Relaxed surfaces of AlCdCuTe3 (Cc)

Miller indices refer to the conventional cell with roughly a = 7.6 Å, b = 13.2 Å, c = 7.6 Å, beta = 109.5°. A slab's termination, or an adsorbate's site, needn't be the most stable one. Unless it was free, the lattice is the bulk crystal's, which may come from another functional.

A (010) slab (4 Al, 4 Cd, 4 Cu and 12 Te atoms), relaxed in r2SCAN:
24
Lattice="7.5422 0 0 2.4023 7.175 0 0 0 25.3643" pbc="T T F"
Te 8.715 6.44 6.941
Te 3.915 2.669 7.049
Al 4.111 0.235 7.807
Cd 1.513 3.833 7.858
Te 4.744 6.156 9.201
Cu 9.853 7.124 9.174
Cu 4.93 3.543 9.282
Te 7.31 2.527 9.575
Te 8.737 6.152 11.367
Te 3.629 2.763 11.485
Cd 6.037 7.032 11.549
Al 8.587 3.534 11.62
Al 4.816 3.534 13.744
Cd 9.808 7.032 13.816
Te 7.4 2.763 13.879
Te 4.966 6.152 13.998
Te 3.539 2.527 15.79
Cu 8.701 3.543 16.082
Te 8.515 6.156 16.163
Cu 6.082 7.124 16.19
Cd 5.284 3.833 17.506
Al 0.34 0.235 17.558
Te 7.686 2.669 18.316
Te 4.944 6.44 18.423

A (101) slab (10 Al, 10 Cd, 10 Cu and 30 Te atoms), relaxed in r2SCAN with the first 12 atoms held:
60
Lattice="12.2626 0 0 0 13.2136 0 0 0 23.4323" pbc="T T F"
Te 10.794 1.127 11.603
Te 4.663 5.479 11.603
Cu 0.077 3.235 11.725
Cu 6.209 3.372 11.725
Al 6.114 7.721 11.663
Te 4.461 9.738 11.729
Te 10.592 10.082 11.729
Al 12.245 12.099 11.663
Te 4.675 1.273 11.829
Te 10.806 5.334 11.829
Cd 12.2 7.795 11.753
Cd 6.069 12.026 11.753
Te 4.596 1.104 6.999
Te 10.727 5.503 6.999
Te 10.54 9.705 7.119
Te 4.408 10.115 7.119
Te 10.556 1.282 7.207
Te 4.425 5.324 7.207
Al 11.827 7.624 7.848
Al 5.696 12.196 7.848
Cu 5.656 3.204 7.908
Cu 11.787 3.403 7.908
Cd 5.61 7.734 7.883
Cd 11.742 12.086 7.883
Cd 3.13 1.197 9.435
Al 9.196 1.186 9.408
Al 3.065 5.421 9.408
Cd 9.261 5.41 9.435
Te 1.655 7.75 9.419
Cu 3.239 9.883 9.433
Cu 9.37 9.937 9.433
Te 7.786 12.07 9.419
Te 7.552 3.198 9.554
Te 1.421 3.409 9.554
Te 7.766 7.868 9.628
Te 1.634 11.953 9.628
Te 7.732 7.738 13.794
Te 1.601 12.083 13.794
Al 3.019 1.153 13.877
Te 1.405 3.187 13.904
Te 7.536 3.42 13.904
Al 9.15 5.453 13.877
Te 1.662 7.866 14.035
Cu 9.35 9.811 14.025
Cu 3.219 10.01 14.025
Te 7.793 11.954 14.035
Cd 9.308 1.261 14.158
Cd 3.177 5.346 14.158
Al 11.763 7.731 15.419
Al 5.632 12.09 15.419
Cu 11.762 3.23 15.55
Cu 5.631 3.377 15.55
Cd 5.65 7.642 15.717
Cd 11.781 12.178 15.717
Te 4.489 1.115 16.071
Te 10.62 5.492 16.071
Te 10.529 9.748 16.336
Te 4.398 10.072 16.336
Te 10.631 1.266 16.609
Te 4.499 5.341 16.609

A (33-1) slab (10 Al, 10 Cd, 10 Cu and 30 Te atoms), relaxed in r2SCAN with the first 12 atoms held:
60
Lattice="7.6133 0 0 0.1903 21.4584 0 0 0 23.439" pbc="T T F"
Te 0.943 2.617 11.567
Te 6.005 6.194 11.593
Cu 3.587 7.194 11.597
Te 1.225 13.537 11.598
Al 6.043 3.513 11.675
Te 3.789 9.756 11.701
Cd 1.162 10.714 11.701
Cu 3.564 17.925 11.665
Al 1.149 21.395 11.661
Cd 6.118 14.292 11.788
Te 6.035 17.117 11.768
Te 3.585 20.488 11.872
Te 1.503 2.588 6.956
Te 1.118 13.383 7.134
Te 3.825 20.4 7.058
Te 6.339 6.358 7.183
Te 6.223 16.869 7.199
Te 3.602 10.03 7.252
Cu 1.604 0.259 7.834
Cd 6.803 3.598 7.874
Cd 3.856 7.354 7.971
Cu 1.393 11.028 7.971
Al 6.594 14.4 7.961
Al 4.016 18.067 7.993
Cu 2.04 3.454 9.295
Cu 2.238 14.214 9.292
Al 7.39 7.068 9.437
Te 7.356 9.767 9.422
Al 4.826 10.631 9.438
Te 4.751 13.331 9.448
Te 7.629 20.757 9.386
Cd 4.624 0.019 9.522
Te 4.663 2.849 9.537
Te 2.515 16.781 9.585
Cd 7.599 17.993 9.556
Te 2.167 6.068 9.711
Te 2.35 6.339 13.714
Te 2.34 16.987 13.749
Te 7.36 20.55 13.787
Te 4.943 2.6 13.855
Cu 4.604 10.78 13.947
Al 2.351 14.336 13.855
Al 7.437 17.874 13.885
Cd 7.261 7.069 14.039
Te 7.16 9.953 13.956
Cu 4.832 21.43 13.989
Cd 2.264 3.443 14.07
Te 4.765 13.346 14.051
Al 1.436 11.013 15.299
Cu 6.51 14.609 15.35
Cu 6.366 3.924 15.467
Al 3.842 7.401 15.466
Cd 4.096 18.338 15.531
Cd 1.313 0.399 15.651
Te 1.1 13.476 16.018
Te 6.475 17.003 16.122
Te 3.579 9.891 16.203
Te 0.883 3.004 16.425
Te 5.926 6.277 16.381
Te 3.968 20.896 16.365

A (22-1) slab (8 Al, 8 Cd, 8 Cu and 24 Te atoms), relaxed in r2SCAN with the first 18 atoms held:
48
Lattice="7.6133 0 0 1.3802 14.5055 0 0 0 27.148" pbc="T T F"
Cd 4.922 11.603 11.552
Te 7.549 10.656 11.696
Cu 7.347 8.108 11.979
Te 2.151 7.118 12.127
Te 4.703 3.578 12.64
Al 2.189 4.481 12.612
Al 4.719 0.943 13.138
Te 7.155 0.078 13.483
Cu 8.514 12.018 13.665
Te 3.371 11.235 13.889
Te 6.175 7.671 14.261
Cd 3.455 8.445 14.335
Cd 6.112 4.896 14.789
Te 1.126 3.949 14.933
Cu 0.923 1.4 15.217
Te 3.341 0.411 15.364
Al 4.759 12.279 15.849
Te 7.273 11.376 15.878
Te 7.489 10.257 7.152
Te 2.461 6.597 7.754
Te 5.194 2.868 8.137
Cu 5.309 10.411 8.167
Cd 7.614 7.764 8.384
Te 8.755 13.876 8.686
Cd 2.875 3.996 8.868
Cu 5.298 0.677 9.321
Al 8.444 11.409 9.321
Te 3.351 10.28 9.591
Al 3.526 7.634 9.868
Cu 5.827 4.097 10.266
Te 5.933 6.72 10.302
Te 0.786 3.441 10.679
Cd 0.788 0.588 10.968
Te 4.972 14.387 11.043
Al 7.272 8.752 16.383
Te 2.093 7.865 16.726
Cu 1.917 5.308 16.995
Te 4.463 4.495 17.113
Te 7.219 1.008 17.482
Cd 1.486 12.765 17.479
Cd 4.441 1.675 17.7
Cu 3.831 9.3 17.832
Al 6.317 5.743 18.325
Te 3.9 11.784 18.266
Te 6.027 8.284 18.674
Al 1.18 2.275 19.061
Te 0.872 4.83 19.371
Te 3.186 1.287 20.136
